Relaxed structures: In0.5Ga0.5P/In0.125Al0.0625Ga0.8125As0.375P0.625 on GaAs(001)

Each layer is strained to the substrate's lattice, and an alloy is one quasirandom cell.

Bulk In0.125Al0.0625Ga0.8125As0.375P0.625, strained in its (001) plane (1 Al, 6 As, 13 Ga, 2 In and 10 P atoms), relaxed in r2SCAN+rVV10:
32
Lattice="7.9917 0 0 0 7.9917 0 0 0 10.9939" pbc="T T T"
In 0.005 0.001 0.673
Ga 3.99 0.053 0.73
Ga 3.99 3.946 0.717
Ga 0.007 3.992 0.675
P 1.973 3.981 2.012
P 6.021 3.981 2.014
P 2.076 0.014 2.115
P 5.916 0.013 2.119
Ga 1.996 5.961 3.34
Ga 1.952 2.029 3.385
Ga 6.045 2.03 3.404
Ga 5.997 5.96 3.362
As 3.986 2.097 4.727
As 3.983 5.893 4.73
P 0.017 1.997 4.782
As 0.015 5.999 4.788
In 3.953 0.001 6.229
Al 0.049 0.055 6.182
Ga 0.047 3.946 6.162
Ga 3.944 3.992 6.214
As 5.992 3.981 7.548
P 1.993 3.981 7.558
P 1.888 0.015 7.672
As 6.104 0.017 7.665
Ga 1.947 5.958 8.915
Ga 1.994 2.034 8.959
Ga 5.991 2.036 9.028
Ga 6.041 5.957 8.981
P 3.982 2.001 10.333
P 0.012 2.107 10.274
P 0.013 5.883 10.275
As 3.982 5.994 10.332

A superlattice of the two layers (1 Al, 9 As, 32 Ga, 15 In and 39 P atoms), relaxed in r2SCAN:
96
Lattice="7.9917 0 0 0 7.9917 0 0 0 33.4873" pbc="T T T"
Ga 7.966 3.983 0.589
In 7.967 0.025 0.651
Ga 4.009 4.009 0.673
Ga 4.017 7.976 0.664
P 1.975 3.991 1.896
P 2.104 0.009 2.019
P 6.004 4.071 1.981
P 5.884 7.904 2.103
Ga 5.962 5.948 3.443
In 2.039 2.043 3.498
In 5.958 2.032 3.499
In 2.019 5.955 3.48
P 7.869 5.989 4.827
P 4.11 5.88 4.93
P 0.003 1.991 4.963
P 3.999 2.111 5.082
Ga 4.039 4.041 6.426
In 7.954 4.033 6.421
In 4.033 7.949 6.417
In 7.945 7.944 6.423
P 2.107 4.107 7.783
P 5.888 4.001 7.901
P 1.994 7.878 7.896
P 5.988 0.004 8.014
In 2.03 2.03 9.249
Ga 2.035 5.956 9.241
Ga 5.954 2.035 9.27
Ga 5.963 5.965 9.254
P 0.002 5.884 10.506
P 7.882 2.111 10.62
P 4 5.994 10.61
P 4.1 1.99 10.723
Ga 4.023 4.03 11.961
Ga 7.949 4.039 11.977
Ga 4.037 7.949 11.995
In 7.958 7.954 11.969
P 2.009 4.003 13.213
P 5.964 4.109 13.336
P 2.1 7.987 13.325
P 5.899 7.869 13.449
In 2.049 2.036 14.794
In 5.95 2.028 14.791
In 2.047 5.957 14.81
Ga 5.943 5.95 14.835
P 0.001 2.09 16.245
P 7.897 5.893 16.165
P 4.088 5.977 16.333
P 4.004 2.004 16.396
Ga 7.971 4.01 17.59
In 7.97 7.966 17.613
Ga 4.02 3.999 17.679
Ga 4.023 7.984 17.679
P 1.964 4.009 18.926
P 6.033 3.99 18.985
P 2.076 7.978 19.029
P 5.922 0 19.094
Ga 1.956 2.029 20.285
Ga 1.991 5.96 20.29
Ga 6.009 5.956 20.337
Ga 6.046 2.029 20.356
P 0.032 1.995 21.712
As 3.976 2.096 21.661
As 3.98 5.892 21.68
As 0.025 6 21.75
Al 0.055 0.061 23.125
Ga 0.053 3.939 23.103
In 3.952 0.004 23.176
Ga 3.94 3.988 23.158
P 1.991 3.979 24.503
As 5.996 3.977 24.489
P 1.884 0.017 24.618
As 6.111 0.019 24.606
Ga 1.988 2.034 25.901
Ga 1.942 5.958 25.858
Ga 6.049 5.955 25.925
Ga 5.997 2.037 25.973
P 0.015 2.115 27.232
P 0.019 5.88 27.236
P 3.977 1.998 27.258
As 3.978 6.001 27.263
In 0.015 0.006 28.619
Ga 3.984 3.944 28.62
Ga 0.015 3.991 28.647
Ga 3.983 0.061 28.657
P 5.979 3.982 29.934
P 5.909 0.024 30.033
P 2.016 3.977 29.97
P 2.084 0.029 30.07
Ga 6.008 2.035 31.325
Ga 2.04 5.97 31.285
Ga 5.952 5.97 31.261
Ga 1.986 2.035 31.374
As 7.985 5.923 32.607
P 7.97 2.085 32.662
As 4.003 5.979 32.731
As 4.022 2.012 32.767
